Relaxed point defects in CuInZn3S5 (P1)

Each is one defect in a periodic cell, named by the atoms that it adds and removes. Nearby atoms may have rearranged, and its site needn't be the most stable one. Unless it was free, the lattice is the bulk crystal's, which may come from another functional.

One S vacancy (Cu5In5S24Zn15, charge +2), relaxed in r2SCAN:
49
Lattice="8.1651 -0.0092 6.0949 5.4492 -6.0843 -6.0922 5.4431 6.0908 -6.1033" pbc="T T T"
S 9.528 0.605 -10.412
Zn 10.824 1.156 -8.613
S 12.348 -0.503 -7.931
In 10.892 -2.44 -7.305
In 8.208 3.622 -7.3
S 6.843 -4.357 -6.689
S 9.607 1.697 -6.691
Cu 8.157 0.016 -6.069
Cu 13.583 -0.038 -6.049
S 6.686 4.308 -5.467
S 14.88 -1.796 -5.405
S 9.506 -1.738 -5.4
Zn 7.867 -3.209 -5.049
Zn 10.964 2.34 -4.926
Zn 5.458 2.352 -4.918
S 6.817 0.594 -4.3
S 12.281 0.578 -4.29
Zn 5.396 -1.116 -3.68
Zn 16.322 -1.144 -3.692
Zn 10.901 -1.117 -3.624
Zn 7.838 4.459 -3.551
S 12.18 -3.073 -3.153
S 4.02 3.041 -3.152
S 9.504 2.984 -3.155
S 6.717 -3.053 -3.103
S 14.901 3.031 -3.129
Zn 8.136 1.14 -2.5
Zn 2.688 1.223 -2.497
Zn 13.577 1.187 -2.487
Zn 11.202 -4.756 -1.99
S 12.343 5.508 -1.855
S 4.117 -0.499 -1.83
S 9.623 -0.509 -1.806
S 15.072 -0.49 -1.838
In 8.218 -2.413 -1.197
In 13.628 -2.365 -1.225
In 10.892 3.621 -1.159
S 6.891 1.749 -0.598
S 12.297 1.687 -0.601
S 9.537 -4.396 -0.539
Cu 5.794 -0.166 -0.43
Cu 13.561 -6.056 0.019
Cu 10.884 0.005 0.048
S 6.742 -1.813 0.7
S 12.162 -1.8 0.676
Zn 8.243 2.357 1.206
Zn 10.917 -3.693 1.26
S 9.556 0.595 1.808
Zn 8.208 -1.147 2.389

One S vacancy (Cu5In5S24Zn15, charge -2), loosely relaxed in r2SCAN:
49
Lattice="8.1651 -0.0092 6.0949 5.4492 -6.0843 -6.0922 5.4431 6.0908 -6.1033" pbc="T T T"
S 9.42 0.757 -10.434
Zn 10.814 1.337 -8.667
S 12.297 -0.462 -7.954
In 10.928 -2.431 -7.278
In 8.197 3.74 -7.194
S 6.849 -4.356 -6.689
S 9.589 1.753 -6.675
Cu 8.18 0.025 -6.06
Cu 13.301 -0.298 -5.964
S 9.454 -1.802 -5.411
S 14.927 -1.759 -5.435
S 6.627 4.376 -5.366
Zn 5.489 2.395 -4.861
Zn 10.996 2.492 -4.937
Zn 8.159 -3.737 -4.819
S 6.85 0.623 -4.281
S 12.252 0.642 -4.24
Zn 5.566 -1.238 -3.667
Zn 16.341 -1.058 -3.677
Zn 8.159 4.935 -3.685
Zn 10.861 -1.125 -3.628
S 12.212 -3.045 -3.193
S 9.457 2.998 -3.149
S 3.996 3.068 -3.124
S 6.848 -3.061 -3.042
S 14.848 3.141 -2.947
Zn 10.472 -4.72 -2.572
Zn 2.676 1.179 -2.478
Zn 8.198 1.043 -2.442
Zn 13.583 1.237 -2.427
S 4.186 -0.505 -1.895
S 9.605 -0.671 -1.775
S 15.035 -0.499 -1.821
In 10.942 3.74 -1.268
In 13.592 -2.437 -1.203
In 9.103 -3.218 -0.912
S 6.893 1.715 -0.599
S 12.268 1.766 -0.557
Cu 5.577 -0.152 -0.063
Cu 13.479 -6.021 -0.007
Cu 10.887 -0.001 0.012
S 6.921 -1.899 0.514
S 12.229 -1.752 0.716
Zn 10.622 -3.551 1.189
Zn 8.245 2.376 1.201
S 4.082 0.486 1.576
S 9.541 0.582 1.805
Zn 8.036 -1.125 2.368
S 6.723 -0.339 4.189

One S vacancy (Cu5In5S24Zn15, charge -1, atomic moments summing to 0.5 μB), relaxed in r2SCAN:
49
Lattice="8.1651 -0.0092 6.0949 5.4492 -6.0843 -6.0922 5.4431 6.0908 -6.1033" pbc="T T T"
S 9.428 0.735 -10.449
Zn 10.821 1.308 -8.661
S 12.289 -0.475 -7.974
In 10.917 -2.432 -7.281
In 8.183 3.708 -7.249
S 6.863 -4.356 -6.675
S 9.58 1.743 -6.694
Cu 8.171 0.023 -6.06
Cu 13.288 -0.307 -5.986
S 9.452 -1.792 -5.41
S 14.907 -1.759 -5.434
S 6.663 4.357 -5.399
Zn 5.494 2.392 -4.872
Zn 10.978 2.477 -4.948
Zn 8.178 -3.719 -4.827
S 6.834 0.609 -4.282
S 12.24 0.637 -4.267
Zn 16.329 -1.078 -3.681
Zn 8.166 4.928 -3.696
Zn 5.556 -1.232 -3.634
Zn 10.855 -1.118 -3.633
S 12.198 -3.043 -3.151
S 9.456 2.999 -3.16
S 4.001 3.067 -3.138
S 6.865 -3.072 -3.02
S 14.847 3.108 -3.039
Zn 10.615 -4.748 -2.519
Zn 2.684 1.186 -2.476
Zn 13.562 1.217 -2.454
Zn 8.176 1.064 -2.448
S 4.181 -0.508 -1.86
S 9.603 -0.636 -1.781
S 15.035 -0.491 -1.827
In 10.915 3.709 -1.257
In 13.621 -2.431 -1.185
In 8.934 -3.087 -0.958
S 6.884 1.716 -0.592
S 12.279 1.759 -0.572
Cu 13.518 -6.032 0.008
Cu 5.548 -0.117 -0.022
Cu 10.879 0.008 0.02
S 6.91 -1.887 0.532
S 12.215 -1.759 0.716
Zn 10.727 -3.565 1.17
Zn 8.226 2.381 1.207
S 4.108 0.53 1.678
S 9.538 0.598 1.812
Zn 8.049 -1.104 2.375
S 6.746 -0.367 4.228

One Zn vacancy (Cu5In5S25Zn14, charge -2), loosely relaxed in r2SCAN:
49
Lattice="8.1651 -0.0092 6.0949 5.4492 -6.0843 -6.0922 5.4431 6.0908 -6.1033" pbc="T T T"
S 9.534 0.595 -10.385
Zn 10.851 1.188 -8.567
S 12.317 -0.517 -7.922
In 8.207 3.653 -7.29
In 10.856 -2.395 -7.181
S 6.855 -4.37 -6.668
S 9.583 1.714 -6.667
Cu 8.17 -0.05 -6.058
Cu 19.035 0.002 -6.077
Cu 13.571 0.055 -6.036
S 14.881 -1.795 -5.431
S 6.727 4.299 -5.417
S 9.456 -1.774 -5.34
Zn 8.242 -3.646 -4.907
Zn 11.015 2.326 -4.865
Zn 5.488 2.372 -4.873
S 12.228 0.541 -4.287
S 6.823 0.598 -4.284
Zn 5.453 -1.164 -3.695
Zn 16.298 -1.16 -3.679
Zn 8.16 4.935 -3.662
S 12.165 -3.05 -3.159
S 6.741 -3.066 -3.112
S 4.026 3.037 -3.126
S 9.457 3.021 -3.147
S 14.922 3.027 -3.132
Zn 13.516 1.149 -2.565
Zn 10.894 -4.855 -2.507
Zn 2.673 1.197 -2.471
Zn 8.17 1.112 -2.447
S 9.657 -0.518 -1.893
S 4.165 -0.505 -1.834
S 15.031 -0.511 -1.832
S 12.306 5.552 -1.838
In 13.589 -2.46 -1.28
In 8.261 -2.339 -1.21
In 10.897 3.618 -1.204
S 9.589 -4.36 -0.599
S 6.865 1.742 -0.594
S 12.32 1.706 -0.581
Cu 5.441 0.034 0.037
Cu 10.829 -0.003 -0.013
S 6.726 -1.784 0.672
S 12.179 -1.796 0.667
Zn 10.928 -3.708 1.197
Zn 8.165 2.366 1.27
S 4.078 0.59 1.807
S 9.549 0.582 1.81
Zn 8.155 -1.158 2.413

One Zn vacancy (Cu5In5S25Zn14, charge -1, atomic moments summing to 0.9 μB), relaxed in r2SCAN:
49
Lattice="8.1651 -0.0092 6.0949 5.4492 -6.0843 -6.0922 5.4431 6.0908 -6.1033" pbc="T T T"
Cu 10.878 0.017 -12.17
S 9.538 0.594 -10.387
Zn 10.855 1.185 -8.571
S 12.321 -0.524 -7.924
In 8.196 3.653 -7.293
In 10.847 -2.4 -7.186
S 6.856 -4.367 -6.669
S 9.579 1.707 -6.674
Cu 8.177 -0.064 -6.06
Cu 13.596 0.067 -6.029
S 14.894 -1.799 -5.432
S 6.716 4.293 -5.42
S 9.476 -1.764 -5.323
Zn 8.23 -3.634 -4.909
Zn 10.97 2.345 -4.873
Zn 5.486 2.362 -4.87
S 6.825 0.587 -4.288
S 12.271 0.598 -4.319
Zn 5.451 -1.166 -3.683
Zn 16.309 -1.164 -3.676
Zn 8.151 4.933 -3.677
S 12.155 -3.04 -3.161
S 9.446 3.016 -3.153
S 6.742 -3.067 -3.109
S 4.025 3.029 -3.124
S 14.91 3.023 -3.133
Zn 10.895 -4.863 -2.522
Zn 8.168 1.107 -2.453
Zn 13.534 1.148 -2.541
Zn 2.671 1.19 -2.47
S 9.666 -0.51 -1.875
S 4.164 -0.509 -1.826
S 15.03 -0.524 -1.831
S 12.31 5.558 -1.835
In 13.577 -2.469 -1.273
In 8.247 -2.332 -1.216
In 10.901 3.62 -1.22
S 9.59 -4.358 -0.598
S 6.863 1.735 -0.597
S 12.319 1.7 -0.586
Cu 5.452 0.036 0.043
Cu 10.845 -0.007 0
S 6.719 -1.785 0.678
S 12.175 -1.798 0.68
Zn 10.928 -3.712 1.212
Zn 8.155 2.367 1.271
S 4.073 0.596 1.796
S 9.543 0.584 1.805
Zn 8.154 -1.157 2.418

One In vacancy (Cu5In4S25Zn15, charge -3), relaxed in r2SCAN:
49
Lattice="8.1651 -0.0092 6.0949 5.4492 -6.0843 -6.0922 5.4431 6.0908 -6.1033" pbc="T T T"
S 9.542 0.587 -10.403
Zn 10.844 1.192 -8.61
S 12.318 -0.526 -7.934
In 10.872 -2.444 -7.287
In 8.19 3.674 -7.325
S 6.799 -4.256 -6.706
S 9.586 1.723 -6.685
Cu 8.106 -0.016 -6.151
Cu 5.504 -5.995 -6.081
Cu 13.598 0.01 -6.062
S 9.451 -1.777 -5.406
S 14.9 -1.792 -5.418
S 6.724 4.291 -5.424
Zn 8.154 -3.749 -5.002
Zn 5.481 2.358 -4.883
Zn 10.943 2.38 -4.897
S 6.826 0.585 -4.298
S 12.249 0.597 -4.288
Zn 5.348 -1.181 -3.807
Zn 10.967 -1.266 -3.666
Zn 8.162 4.95 -3.702
Zn 16.248 -1.075 -3.571
S 14.903 3.016 -3.15
S 6.755 -3.063 -3.127
S 4.018 3.029 -3.149
S 9.461 3.022 -3.137
S 12.257 -3.032 -3.04
Zn 10.919 -4.788 -2.515
Zn 13.653 1.058 -2.457
Zn 8.112 1.152 -2.483
Zn 2.593 1.21 -2.371
S 4.173 -0.508 -1.852
S 14.961 -0.63 -1.798
S 9.616 -0.511 -1.84
In 8.22 -2.445 -1.215
In 10.931 3.663 -1.181
S 9.593 -4.381 -0.575
S 6.875 1.731 -0.577
S 12.299 1.705 -0.596
Cu 5.421 0.021 0.026
Cu 10.916 -0.071 0.074
S 12.246 -1.83 0.564
S 6.744 -1.786 0.673
Zn 11.038 -3.611 1.178
Zn 8.149 2.409 1.337
S 4.1 0.599 1.821
S 9.544 0.606 1.803
Zn 8.189 -1.137 2.428
S 6.88 -0.504 4.264

One In vacancy (Cu5In4S25Zn15, charge -2, atomic moments summing to 0.8 μB), relaxed in r2SCAN:
49
Lattice="8.1651 -0.0092 6.0949 5.4492 -6.0843 -6.0922 5.4431 6.0908 -6.1033" pbc="T T T"
S 9.536 0.612 -10.408
Zn 10.852 1.192 -8.612
S 12.322 -0.52 -7.93
In 10.884 -2.441 -7.286
In 8.188 3.678 -7.335
S 6.789 -4.275 -6.691
S 9.579 1.72 -6.692
Cu 8.121 -0.014 -6.153
Cu 5.493 -6.007 -6.073
Cu 13.608 0.007 -6.06
S 9.456 -1.776 -5.399
S 14.902 -1.8 -5.418
S 6.73 4.309 -5.426
Zn 8.158 -3.734 -4.984
Zn 5.475 2.372 -4.882
Zn 10.938 2.364 -4.889
S 6.822 0.596 -4.301
S 12.258 0.589 -4.286
Zn 5.353 -1.172 -3.785
Zn 10.982 -1.273 -3.662
Zn 8.171 4.96 -3.694
Zn 16.262 -1.085 -3.597
S 6.746 -3.053 -3.13
S 4.015 3.032 -3.146
S 9.456 3.025 -3.142
S 14.895 3.001 -3.146
S 12.277 -3.035 -3.03
Zn 10.919 -4.783 -2.519
Zn 13.653 1.046 -2.463
Zn 8.113 1.159 -2.485
Zn 2.598 1.222 -2.382
S 15.002 -0.629 -1.798
S 4.163 -0.496 -1.84
S 9.612 -0.517 -1.847
In 8.21 -2.448 -1.209
In 10.917 3.657 -1.191
S 9.592 -4.382 -0.583
S 6.874 1.726 -0.581
S 12.312 1.705 -0.601
Cu 5.428 0.017 0.031
Cu 10.914 -0.062 0.065
S 12.236 -1.815 0.583
S 6.727 -1.796 0.673
Zn 11.003 -3.602 1.175
Zn 8.142 2.402 1.325
S 4.1 0.612 1.813
S 9.546 0.582 1.805
Zn 8.173 -1.162 2.425
S 6.875 -0.514 4.26

One interstitial S atom (Cu5In5S26Zn15, charge -2), loosely relaxed in r2SCAN:
51
Lattice="8.1651 -0.0092 6.0949 5.4492 -6.0843 -6.0922 5.4431 6.0908 -6.1033" pbc="T T T"
S 9.506 0.551 -10.453
Zn 10.797 1.152 -8.623
S 12.39 -0.435 -8.33
In 8.229 3.64 -7.381
In 11.086 -2.114 -6.928
S 6.766 -4.46 -6.743
S 9.541 1.666 -6.719
Cu 13.872 -0.195 -6.473
Cu 8.09 -0.034 -6.1
S 15.109 -1.961 -5.634
S 6.635 4.267 -5.629
S 9.128 -1.915 -5.325
S 11.966 -0.425 -5.322
Zn 8.031 -3.821 -4.909
Zn 10.809 2.476 -4.942
Zn 5.574 2.444 -4.553
S 6.863 0.562 -4.239
Zn 8.082 5.011 -4.035
Zn 16.379 -1.293 -3.807
Zn 10.729 -1.275 -3.67
Zn 5.438 -1.146 -3.717
S 9.17 3.153 -3.305
S 11.789 1.524 -3.164
S 14.968 3.005 -3.205
S 12.169 -3.184 -3.142
S 6.651 -3.078 -3.121
S 4.118 3.108 -2.874
Zn 10.825 -5.032 -2.565
Zn 2.727 1.246 -2.493
Zn 8.16 1.224 -2.474
Zn 13.741 1.248 -2.133
S 15.072 -0.602 -1.929
S 4.165 -0.502 -1.875
S 12.243 5.436 -1.934
S 9.617 -0.529 -1.773
In 11.064 3.251 -1.497
In 13.608 -2.477 -1.252
In 8.173 -2.451 -1.242
S 9.594 -4.394 -0.669
S 6.884 1.784 -0.599
Cu 5.491 0.061 -0.084
S 12.495 1.617 -0.147
Cu 13.458 6.035 -0.098
Cu 10.903 -0.007 0.093
S 6.715 -1.761 0.6
S 12.18 -1.857 0.659
Zn 10.93 -3.774 1.139
Zn 8.256 2.399 1.169
S 4.11 0.614 1.648
S 9.543 0.576 1.834
Zn 8.149 -1.191 2.376

One interstitial S atom (Cu5In5S26Zn15, charge -1, atomic moments summing to 0.7 μB), loosely relaxed in r2SCAN:
51
Lattice="8.1651 -0.0092 6.0949 5.4492 -6.0843 -6.0922 5.4431 6.0908 -6.1033" pbc="T T T"
S 9.515 0.557 -10.443
Zn 10.784 1.188 -8.617
S 12.353 -0.443 -8.216
In 8.219 3.667 -7.368
In 11.021 -2.174 -7.024
S 6.771 -4.458 -6.747
S 9.547 1.702 -6.705
Cu 13.854 -0.22 -6.406
Cu 8.11 -0.012 -6.097
S 15.087 -1.963 -5.592
S 6.656 4.288 -5.581
S 9.179 -1.908 -5.374
S 12.009 -0.252 -5.187
Zn 8.053 -3.828 -4.929
Zn 10.796 2.573 -4.939
Zn 5.545 2.447 -4.639
S 6.836 0.572 -4.275
Zn 8.075 4.987 -3.935
Zn 16.371 -1.267 -3.787
Zn 10.741 -1.381 -3.675
Zn 5.432 -1.15 -3.718
S 11.825 1.391 -3.293
S 14.974 3.024 -3.203
S 9.198 3.121 -3.24
S 12.185 -3.197 -3.147
S 6.676 -3.079 -3.142
S 4.099 3.083 -2.941
Zn 10.834 -5.038 -2.553
Zn 2.717 1.227 -2.499
Zn 8.126 1.174 -2.483
Zn 13.773 1.26 -2.194
S 15.079 -0.593 -1.915
S 4.177 -0.493 -1.87
S 12.259 5.427 -1.929
S 9.606 -0.556 -1.806
In 11.027 3.289 -1.469
In 8.17 -2.472 -1.233
In 13.617 -2.467 -1.245
S 9.598 -4.412 -0.66
S 6.874 1.793 -0.596
S 12.458 1.628 -0.258
Cu 5.467 0.088 -0.059
Cu 13.469 6.036 -0.086
Cu 10.899 -0.025 0.048
S 6.724 -1.725 0.603
S 12.178 -1.853 0.653
Zn 10.936 -3.77 1.141
Zn 8.263 2.366 1.173
S 4.088 0.59 1.69
S 9.567 0.567 1.808
Zn 8.17 -1.174 2.372

One interstitial Zn atom (Cu5In5S25Zn16, charge +2), relaxed in r2SCAN:
51
Lattice="8.1651 -0.0092 6.0949 5.4492 -6.0843 -6.0922 5.4431 6.0908 -6.1033" pbc="T T T"
S 9.528 0.584 -10.439
Zn 10.84 1.263 -8.73
S 12.237 -0.563 -7.95
In 10.921 -2.699 -7.433
In 8.112 3.79 -7.34
S 6.906 -4.393 -6.688
S 9.635 1.831 -6.705
Cu 5.461 -6.076 -6.073
Cu 8.272 0.015 -6.082
Zn 10.943 -0.01 -6.044
Cu 13.552 -0.005 -6.05
S 9.565 -1.847 -5.452
S 14.862 -1.796 -5.413
S 6.709 4.293 -5.398
Zn 8.157 -3.808 -4.857
Zn 5.519 2.325 -4.92
Zn 10.92 2.548 -4.767
S 6.87 0.562 -4.329
S 12.214 0.608 -4.205
Zn 8.236 4.905 -3.771
Zn 16.315 -1.15 -3.709
Zn 5.436 -1.143 -3.717
Zn 10.924 -1.288 -3.496
S 6.773 -3.034 -3.15
S 3.988 2.986 -3.227
S 14.912 3.011 -3.158
S 12.235 -3.132 -3.094
S 9.429 3.023 -3.069
Zn 8.133 1.116 -2.499
Zn 2.673 1.153 -2.52
Zn 10.856 -4.944 -2.428
Zn 13.691 1.203 -2.349
S 4.193 -0.495 -1.843
S 9.604 -0.544 -1.799
S 15.104 -0.538 -1.817
S 12.339 5.556 -1.823
In 8.193 -2.458 -1.172
In 13.671 -2.453 -1.156
In 10.931 3.659 -1.159
S 9.551 -4.412 -0.568
S 6.921 1.623 -0.57
S 12.298 1.683 -0.587
Cu 5.416 -0.002 0.034
Cu 10.884 -0.017 0.037
S 6.739 -1.765 0.687
S 12.165 -1.81 0.676
Zn 10.934 -3.724 1.186
Zn 8.243 2.353 1.227
S 4.123 0.59 1.821
S 9.541 0.551 1.79
Zn 8.152 -1.154 2.428

One interstitial In atom (Cu5In6S25Zn15, charge +3), loosely relaxed in r2SCAN:
51
Lattice="8.1651 -0.0092 6.0949 5.4492 -6.0843 -6.0922 5.4431 6.0908 -6.1033" pbc="T T T"
S 9.58 0.604 -10.422
Zn 10.851 1.189 -8.602
S 12.326 -0.496 -7.935
In 10.837 -2.353 -7.331
In 8.23 3.624 -7.211
S 6.858 -4.368 -6.676
S 9.621 1.685 -6.68
Cu 8.137 0.034 -6.084
Cu 13.509 0.05 -6.078
S 15.031 -1.566 -5.513
S 9.422 -1.763 -5.429
S 6.691 4.323 -5.441
Zn 8.17 -3.624 -4.912
Zn 10.895 2.302 -4.863
Zn 5.478 2.404 -4.902
S 6.796 0.615 -4.33
S 12.256 0.574 -4.267
Zn 5.441 -1.134 -3.727
Zn 10.834 -1.125 -3.723
Zn 8.08 4.883 -3.681
Zn 16.381 -1.116 -3.648
S 12.176 -3.076 -3.169
S 6.715 -3.049 -3.157
S 3.994 3.021 -3.165
S 9.441 3.037 -3.171
S 15.012 2.866 -3.054
Zn 8.15 1.154 -2.589
Zn 2.645 1.242 -2.469
Zn 13.538 1.096 -2.442
Zn 10.557 -4.824 -2.202
S 4.086 -0.513 -1.911
S 9.608 -0.48 -1.851
S 15.058 -0.537 -1.833
In 8.156 -2.35 -1.285
In 10.941 3.634 -1.288
In 13.652 -2.424 -1.166
S 12.285 1.721 -0.584
S 6.904 1.794 -0.618
S 9.445 -4.256 -0.397
Cu 5.256 -0.102 -0.066
Cu 13.604 -6.064 0.006
Cu 10.847 0.036 0.009
S 6.736 -1.819 0.708
S 12.14 -1.75 0.66
Zn 8.422 2.701 0.997
Zn 11.024 -3.688 1.248
S 9.457 0.614 1.753
In 6.779 0.653 1.793
S 4.046 0.627 1.862
Zn 8.405 -1.443 2.467
S 6.901 -0.45 4.197

One interstitial In atom (Cu5In6S25Zn15, charge +1), loosely relaxed in r2SCAN:
51
Lattice="8.1651 -0.0092 6.0949 5.4492 -6.0843 -6.0922 5.4431 6.0908 -6.1033" pbc="T T T"
S 9.261 0.636 -10.169
Zn 10.795 1.175 -8.5
S 12.189 -0.553 -7.895
In 8.177 3.609 -7.431
In 10.654 -2.466 -7.276
S 7.769 -3.788 -6.911
S 9.508 1.725 -6.646
Cu 8.071 -0.002 -6.14
Cu 13.505 0.022 -6.101
S 6.744 4.438 -5.521
S 14.755 -1.791 -5.437
S 9.487 -1.589 -5.282
Zn 5.465 2.374 -5.042
Zn 10.853 2.409 -4.859
Zn 8.362 -3.499 -4.652
S 6.773 0.639 -4.359
S 12.241 0.671 -4.312
Zn 5.437 -1.145 -3.804
Zn 16.117 -1.244 -3.636
Zn 10.912 -1.024 -3.585
Zn 8.059 4.91 -3.567
S 4.085 3.121 -3.389
S 6.664 -3.071 -3.135
S 12.081 -3.033 -3.149
S 9.324 2.991 -3.148
S 14.753 3.038 -3.128
Zn 2.828 1.195 -2.817
Zn 13.522 1.11 -2.48
Zn 7.97 1.175 -2.473
Zn 10.792 -4.84 -2.447
S 12.092 5.45 -1.954
S 4.15 -0.537 -1.931
S 14.876 -0.631 -1.785
S 9.503 -0.465 -1.81
In 8.119 -2.4 -1.182
In 10.733 3.538 -1.182
In 13.55 -2.713 -1.101
S 9.504 -4.358 -0.573
S 6.691 1.724 -0.599
S 12.224 1.684 -0.627
In 13.314 -5.421 -0.131
Cu 5.25 0.018 0.022
Cu 10.76 0.036 0.043
Cu 2.424 0.246 0.008
S 6.6 -1.768 0.643
S 12.051 -1.744 0.691
Zn 10.784 -3.608 1.243
Zn 8.037 2.4 1.184
S 9.389 0.612 1.786
S 4.012 0.579 1.869
Zn 8.051 -1.168 2.355

One interstitial In atom (Cu5In6S25Zn15, charge +2, atomic moments summing to 0.7 μB), relaxed in r2SCAN:
51
Lattice="8.1651 -0.0092 6.0949 5.4492 -6.0843 -6.0922 5.4431 6.0908 -6.1033" pbc="T T T"
S 9.243 0.698 -10.1
Zn 10.828 1.219 -8.484
S 12.267 -0.491 -7.924
In 8.174 3.544 -7.451
In 10.84 -2.406 -7.298
S 7.11 -4.046 -6.827
S 9.545 1.72 -6.629
Cu 8.083 0.044 -6.084
Cu 13.515 0.04 -6.071
S 6.777 4.277 -5.456
S 14.782 -1.758 -5.422
S 9.426 -1.684 -5.419
Zn 5.402 2.332 -4.927
Zn 10.887 2.421 -4.853
Zn 8.24 -3.532 -4.791
S 6.763 0.616 -4.317
S 12.208 0.634 -4.304
Zn 5.433 -1.151 -3.773
Zn 10.826 -1.073 -3.679
Zn 16.138 -1.214 -3.633
Zn 8.145 4.934 -3.575
S 4.018 3.107 -3.226
S 14.749 3.082 -3.161
S 6.661 -3.05 -3.148
S 12.093 -3.032 -3.146
S 9.362 3.004 -3.146
Zn 2.719 1.241 -2.716
Zn 8.026 1.177 -2.482
Zn 13.481 1.201 -2.5
Zn 10.775 -4.804 -2.422
S 12.072 5.481 -2.035
S 4.085 -0.504 -1.909
S 9.533 -0.482 -1.843
S 14.943 -0.468 -1.799
In 8.116 -2.383 -1.215
In 13.477 -2.327 -1.214
In 10.744 3.558 -1.18
S 9.483 -4.344 -0.579
S 6.761 1.73 -0.601
S 12.231 1.708 -0.6
In 13.389 -5.843 0.013
Cu 2.756 0.015 -0.01
Cu 5.325 0.042 0.003
Cu 10.79 0.019 0.008
S 6.614 -1.759 0.62
S 12.06 -1.777 0.697
Zn 10.752 -3.627 1.217
Zn 8.094 2.414 1.184
S 9.434 0.63 1.748
S 4.021 0.653 1.837
Zn 8.073 -1.119 2.299

S in place of one Cu atom (Cu4In5S26Zn15, charge +1), loosely relaxed in r2SCAN:
50
Lattice="8.1651 -0.0092 6.0949 5.4492 -6.0843 -6.0922 5.4431 6.0908 -6.1033" pbc="T T T"
S 11.243 0.176 -11.466
S 9.48 0.582 -10.178
Zn 10.881 1.245 -8.396
S 12.311 -0.504 -7.884
In 8.166 3.695 -7.37
In 10.912 -2.445 -7.272
S 7.012 -4.177 -6.779
S 9.507 1.769 -6.606
Cu 8.131 0.005 -6.072
Cu 13.61 0.025 -6.061
S 14.892 -1.794 -5.458
S 9.453 -1.747 -5.425
S 6.766 4.211 -5.277
Zn 8.258 -3.661 -4.861
Zn 5.385 2.269 -4.884
Zn 10.927 2.411 -4.859
S 6.806 0.582 -4.3
S 12.261 0.615 -4.313
Zn 16.225 -1.285 -3.665
Zn 5.443 -1.169 -3.684
Zn 10.893 -1.127 -3.707
Zn 8.241 4.959 -3.551
S 12.177 -3.06 -3.187
S 14.903 3.02 -3.191
S 6.733 -3.079 -3.144
S 4.019 3.015 -3.143
S 9.449 3.001 -3.115
Zn 2.676 1.148 -2.604
Zn 10.878 -4.941 -2.541
Zn 8.11 1.16 -2.484
Zn 13.564 1.187 -2.514
S 4.143 -0.494 -1.855
S 9.606 -0.523 -1.865
S 15.041 -0.491 -1.843
In 13.58 -2.393 -1.264
In 8.218 -2.45 -1.229
In 10.945 3.673 -1.237
S 9.612 -4.403 -0.623
S 6.848 1.695 -0.599
S 12.294 1.692 -0.62
Cu 5.415 0.002 0.007
Cu 10.869 -0.016 -0.015
S 6.706 -1.807 0.595
S 12.177 -1.802 0.666
Zn 10.901 -3.673 1.139
Zn 8.212 2.373 1.17
S 9.519 0.566 1.732
S 4.079 0.593 1.766
Zn 8.102 -1.16 2.323
S 6.862 -0.544 4.139

S in place of one Zn atom (Cu5In5S26Zn14, charge +2), loosely relaxed in r2SCAN:
50
Lattice="8.1651 -0.0092 6.0949 5.4492 -6.0843 -6.0922 5.4431 6.0908 -6.1033" pbc="T T T"
S 9.549 0.591 -10.393
Zn 10.85 1.211 -8.607
S 12.324 -0.485 -7.938
In 10.947 -2.433 -7.356
In 8.148 3.679 -7.324
S 6.96 -4.396 -6.652
S 9.563 1.737 -6.722
Cu 8.153 0.002 -6.105
Cu 13.556 -0.015 -6.051
Cu 5.477 -6.047 -6.038
S 9.411 -1.722 -5.489
S 14.853 -1.815 -5.397
S 6.731 4.309 -5.412
Zn 10.794 2.558 -4.966
Zn 5.489 2.404 -4.891
Zn 8.234 -3.752 -4.82
S 6.815 0.603 -4.325
S 12.175 0.648 -4.347
S 10.879 -0.845 -3.771
Zn 16.328 -1.154 -3.698
Zn 5.439 -1.137 -3.685
Zn 8.161 4.97 -3.702
S 4.008 3.025 -3.156
S 14.874 2.984 -3.165
S 12.304 -3.32 -3.061
S 6.765 -3.038 -3.139
S 9.447 3.055 -3.132
Zn 2.716 1.156 -2.498
Zn 8.053 1.261 -2.52
Zn 10.864 -4.998 -2.423
Zn 13.637 1.194 -2.34
S 15.027 -0.559 -1.844
S 4.171 -0.529 -1.832
S 9.588 -0.387 -1.757
S 12.356 5.524 -1.776
In 8.21 -2.451 -1.206
In 13.65 -2.527 -1.191
In 10.895 3.654 -1.177
S 6.846 1.71 -0.584
S 12.273 1.696 -0.562
S 9.554 -4.401 -0.544
Cu 5.424 0.004 0.023
Cu 10.867 -0.064 0.051
S 6.749 -1.761 0.666
S 12.194 -1.835 0.684
Zn 10.944 -3.73 1.224
Zn 8.217 2.311 1.223
S 9.557 0.521 1.793
S 4.139 0.581 1.819
Zn 8.136 -1.173 2.45

S in place of one Zn atom (Cu5In5S26Zn14, charge +1, atomic moments summing to 0.8 μB), loosely relaxed in r2SCAN:
50
Lattice="8.1651 -0.0092 6.0949 5.4492 -6.0843 -6.0922 5.4431 6.0908 -6.1033" pbc="T T T"
S 9.548 0.575 -10.372
Zn 10.856 1.179 -8.575
S 12.317 -0.516 -7.882
In 10.904 -2.463 -7.317
In 8.19 3.676 -7.283
S 6.842 -4.471 -6.685
S 9.591 1.721 -6.675
Cu 8.138 -0.028 -6.106
Cu 5.403 6.034 -6.059
Cu 13.586 0.011 -6.006
S 9.236 -1.927 -5.625
S 14.873 -1.805 -5.388
S 6.732 4.275 -5.389
Zn 8.179 -3.839 -4.907
Zn 5.503 2.364 -4.866
Zn 10.911 2.554 -4.944
S 6.839 0.577 -4.287
S 12.298 0.748 -4.24
S 10.508 -0.388 -3.849
Zn 5.456 -1.172 -3.681
Zn 16.345 -1.185 -3.679
Zn 8.146 4.948 -3.655
S 4.016 2.985 -3.158
S 6.773 -3.083 -3.139
S 12.182 -3.118 -3.123
S 14.928 3 -3.135
S 9.475 3.052 -3.139
Zn 10.925 -4.931 -2.484
Zn 2.687 1.145 -2.478
Zn 8.077 1.274 -2.484
Zn 13.651 1.204 -2.348
S 15.03 -0.571 -1.839
S 4.186 -0.53 -1.833
S 9.686 -0.373 -1.8
S 12.34 5.514 -1.835
In 8.283 -2.478 -1.263
In 13.609 -2.549 -1.238
In 10.897 3.645 -1.17
S 9.597 -4.422 -0.56
S 6.868 1.721 -0.564
S 12.308 1.708 -0.548
Cu 5.44 0.018 0.032
Cu 10.918 -0.044 0.071
S 6.816 -1.733 0.597
S 12.206 -1.839 0.682
Zn 10.959 -3.735 1.225
Zn 8.183 2.346 1.293
S 4.123 0.546 1.821
S 9.559 0.55 1.792
Zn 8.179 -1.181 2.423
